Relaxed crystal structures

Ba2SrCl6 (I4/mmm), relaxed in r2SCAN+rVV10:
{"group": "I4/mmm", "cell": {"a": 5.067, "c": 21.625}, "sites": [["Sr", "2a", 0, 0, 0], ["Ba", "4e", 0, 0, 0.3355], ["Cl", "4d", 0, 0.5, 0.25], ["Cl", "8g", 0, 0.5, 0.0789]]}

K2SrCl4 (I-42d), relaxed in r2SCAN+rVV10:
{"group": "I-42d", "cell": {"a": 9.004, "c": 9.215}, "sites": [["Sr", "4a", 0, 0, 0], ["K", "8d", 0.3881, 0.25, 0.125], ["Cl", "16e", 0.0679, 0.3159, 0.9559]]}

Cs2SrCl4 (I-42d), relaxed in r2SCAN+rVV10:
{"group": "I-42d", "cell": {"a": 9.447, "c": 10.17}, "sites": [["Sr", "4a", 0, 0, 0], ["Cs", "8d", 0.3972, 0.25, 0.125], ["Cl", "16e", 0.0695, 0.3, 0.9652]]}

Ra2SrCl6 (I4/mmm), relaxed in r2SCAN+rVV10:
{"group": "I4/mmm", "cell": {"a": 5.143, "c": 22.128}, "sites": [["Sr", "2a", 0, 0, 0], ["Ra", "4e", 0, 0, 0.3367], ["Cl", "4d", 0, 0.5, 0.25], ["Cl", "8g", 0, 0.5, 0.0765]]}

Ra2SrCl6 (P-62m), relaxed in r2SCAN+rVV10:
{"group": "P-62m", "cell": {"a": 8.155, "c": 4.486}, "sites": [["Sr", "1b", 0, 0, 0.5], ["Ra", "2c", "1/3", "2/3", 0], ["Cl", "3f", 0.2435, 0, 0], ["Cl", "3g", 0.5964, 0, 0.5]]}

Sr2BrCl3 (Pn-3m), relaxed in r2SCAN+rVV10:
{"group": "Pn-3m", "origin": 2, "cell": {"a": 7.061}, "sites": [["Sr", "4b", 0, 0, 0], ["Br", "2a", 0.25, 0.25, 0.25], ["Cl", "6d", 0.25, 0.75, 0.75]]}

SrIn2Cl4 (I-42d), relaxed in r2SCAN+rVV10:
{"group": "I-42d", "cell": {"a": 9.067, "c": 9.426}, "sites": [["Sr", "4a", 0, 0, 0], ["In", "8d", 0.3848, 0.25, 0.125], ["Cl", "16e", 0.0679, 0.3143, 0.9615]]}

Ra2SrCl6 (Immm), relaxed in r2SCAN+rVV10:
{"group": "Immm", "cell": {"a": 5.172, "b": 15.417, "c": 7.336}, "sites": [["Sr", "2a", 0, 0, 0], ["Ra", "4g", 0, 0.3354, 0], ["Cl", "4j", 0.5, 0, 0.2318], ["Cl", "8l", 0, 0.1597, 0.241]]}

Cs2SrCl4 (Pbam), relaxed in r2SCAN+rVV10:
{"group": "Pbam", "cell": {"a": 8.529, "b": 13.26, "c": 4.567}, "sites": [["Sr", "2a", 0, 0, 0], ["Cs", "4h", 0.07, 0.325, 0.5], ["Cl", "4h", 0.2029, 0.0548, 0.5], ["Cl", "4g", 0.3604, 0.3058, 0]]}

Ra2SrCl6 (P-6), relaxed in r2SCAN+rVV10:
{"group": "P-6", "cell": {"a": 8.017, "c": 4.72}, "sites": [["Ra", "1b", 0, 0, 0.5], ["Sr", "1c", "1/3", "2/3", 0], ["Ra", "1e", "2/3", "1/3", 0], ["Cl", "3j", 0.2514, 0.9783, 0], ["Cl", "3k", 0.5784, 0.9899, 0.5]]}

Ra2SrCl6 (P-3m1), relaxed in r2SCAN+rVV10:
{"group": "P-3m1", "cell": {"a": 5.177, "c": 12.61}, "sites": [["Sr", "1a", 0, 0, 0], ["Ra", "2d", "1/3", "2/3", 0.3245], ["Cl", "2c", 0, 0, 0.2341], ["Cl", "2d", "1/3", "2/3", 0.0688], ["Cl", "2d", "1/3", "2/3", 0.5842]]}
